Relaxed crystal structures

Nd2NI3 (C2/m), relaxed in vdW-DF-cx:
{"group": "C2/m", "cell": {"a": 18.455, "b": 4.075, "c": 11.965, "beta": 121.69}, "sites": [["Nd", "4i", 0.0765, 0, 0.4564], ["Nd", "4i", 0.3687, 0, 0.2229], ["N", "4i", 0.0713, 0, 0.6488], ["I", "4i", 0.1613, 0, 0.0136], ["I", "4i", 0.2717, 0, 0.3793], ["I", "4i", 0.453, 0, 0.7678]]}

Ca2NdN2Cl (P-3m1), relaxed in vdW-DF-cx:
{"group": "P-3m1", "cell": {"a": 3.626, "c": 9.479}, "sites": [["Nd", "1a", 0, 0, 0], ["N", "2d", "1/3", "2/3", 0.1571], ["Ca", "2d", "2/3", "1/3", 0.285], ["Cl", "1b", 0, 0, 0.5]]}

Sr2NdN2Cl (P-3m1), relaxed in vdW-DF-cx:
{"group": "P-3m1", "cell": {"a": 3.744, "c": 10.017}, "sites": [["Nd", "1a", 0, 0, 0], ["N", "2d", "1/3", "2/3", 0.1453], ["Sr", "2d", "2/3", "1/3", 0.2814], ["Cl", "1b", 0, 0, 0.5]]}

CsNdTe2 (R-3m), relaxed in vdW-DF-cx:
{"group": "R-3m", "cell": {"a": 4.584, "c": 26.546}, "sites": [["Cs", "3a", 0, 0, 0], ["Nd", "3b", 0, 0, 0.5], ["Te", "6c", 0, 0, 0.2328]]}

CsNdMgTe3 (Cmcm), relaxed in vdW-DF-cx:
{"group": "Cmcm", "cell": {"a": 4.568, "b": 16.591, "c": 11.998}, "sites": [["Cs", "4c", 0, 0.7449, 0.25], ["Nd", "4a", 0, 0, 0], ["Mg", "4c", 0, 0.4608, 0.25], ["Te", "8f", 0, 0.3724, 0.0535], ["Te", "4c", 0, 0.0629, 0.25]]}

CsNdTe2 (P63/mmc), relaxed in vdW-DF-cx:
{"group": "P6_3/mmc", "cell": {"a": 4.578, "c": 17.679}, "sites": [["Nd", "2a", 0, 0, 0], ["Cs", "2d", "1/3", "2/3", 0.75], ["Te", "4f", "1/3", "2/3", 0.0994]]}

CsLi2NdAs2 (P-3m1), relaxed in vdW-DF-cx:
{"group": "P-3m1", "cell": {"a": 4.413, "c": 9.177}, "sites": [["Nd", "1a", 0, 0, 0], ["As", "2d", "1/3", "2/3", 0.1868], ["Li", "2d", "2/3", "1/3", 0.2143], ["Cs", "1b", 0, 0, 0.5]]}

CsCaNdTe3 (Pmmn), relaxed in vdW-DF-cx:
{"group": "Pmmn", "origin": 2, "cell": {"a": 4.554, "b": 24.952, "c": 7.892}, "sites": [["Cs", "2a", 0.25, 0.25, 0.2488], ["Cs", "2b", 0.25, 0.75, 0.2472], ["Nd", "4e", 0.25, 0.0771, 0.5888], ["Ca", "4e", 0.25, 0.9236, 0.9191], ["Te", "4e", 0.25, 0.0004, 0.2523], ["Te", "4e", 0.25, 0.1426, 0.9169], ["Te", "4e", 0.25, 0.8574, 0.5821]]}

CsNdTe2 (P63/mmc), relaxed in vdW-DF-cx:
{"group": "P6_3/mmc", "cell": {"a": 4.552, "c": 18.093}, "sites": [["Nd", "2a", 0, 0, 0], ["Cs", "2b", 0, 0, 0.25], ["Te", "4f", "1/3", "2/3", 0.0987]]}

CsNdTe2 (Fd-3m), relaxed in vdW-DF-cx:
{"group": "Fd-3m", "origin": 2, "cell": {"a": 13.712}, "sites": [["Cs", "16c", 0, 0, 0], ["Nd", "16d", 0.5, 0.5, 0.5], ["Te", "32e", 0.2672, 0.2672, 0.2672]]}
